Relaxed crystal structures

Ti3Cu4 (I4/mmm), relaxed in PBE:
{"group": "I4/mmm", "cell": {"a": 3.144, "c": 19.915}, "sites": [["Ti", "2a", 0, 0, 0], ["Ti", "4e", 0, 0, 0.2926], ["Cu", "4e", 0, 0, 0.1348], ["Cu", "4e", 0, 0, 0.4298]]}

Ti4V2Cu3 (I4/mmm), relaxed in PBE:
{"group": "I4/mmm", "cell": {"a": 3.107, "c": 27.086}, "sites": [["Cu", "2a", 0, 0, 0], ["Ti", "4e", 0, 0, 0.4409], ["V", "4e", 0, 0, 0.114], ["Ti", "4e", 0, 0, 0.3293], ["Cu", "4e", 0, 0, 0.226]]}

Sc2Ti4Cu3 (I4/mmm), relaxed in PBE:
{"group": "I4/mmm", "cell": {"a": 3.031, "c": 32.9}, "sites": [["Cu", "2a", 0, 0, 0], ["Ti", "4e", 0, 0, 0.4493], ["Ti", "4e", 0, 0, 0.1055], ["Cu", "4e", 0, 0, 0.3463], ["Sc", "4e", 0, 0, 0.2109]]}

ZrTiCu (Cmcm), relaxed in PBE:
{"group": "Cmcm", "cell": {"a": 5.214, "b": 9.207, "c": 8.672}, "sites": [["Ti", "4a", 0, 0, 0], ["Ti", "4c", 0, 0.795, 0.25], ["Zr", "8f", 0, 0.3299, 0.0659], ["Cu", "8g", 0.2501, 0.0642, 0.25]]}

HfTiCu (Cmcm), relaxed in PBE:
{"group": "Cmcm", "cell": {"a": 5.238, "b": 9.098, "c": 8.617}, "sites": [["Ti", "4a", 0, 0, 0], ["Ti", "4c", 0, 0.7937, 0.25], ["Hf", "8f", 0, 0.3308, 0.0665], ["Cu", "8g", 0.2501, 0.0631, 0.25]]}
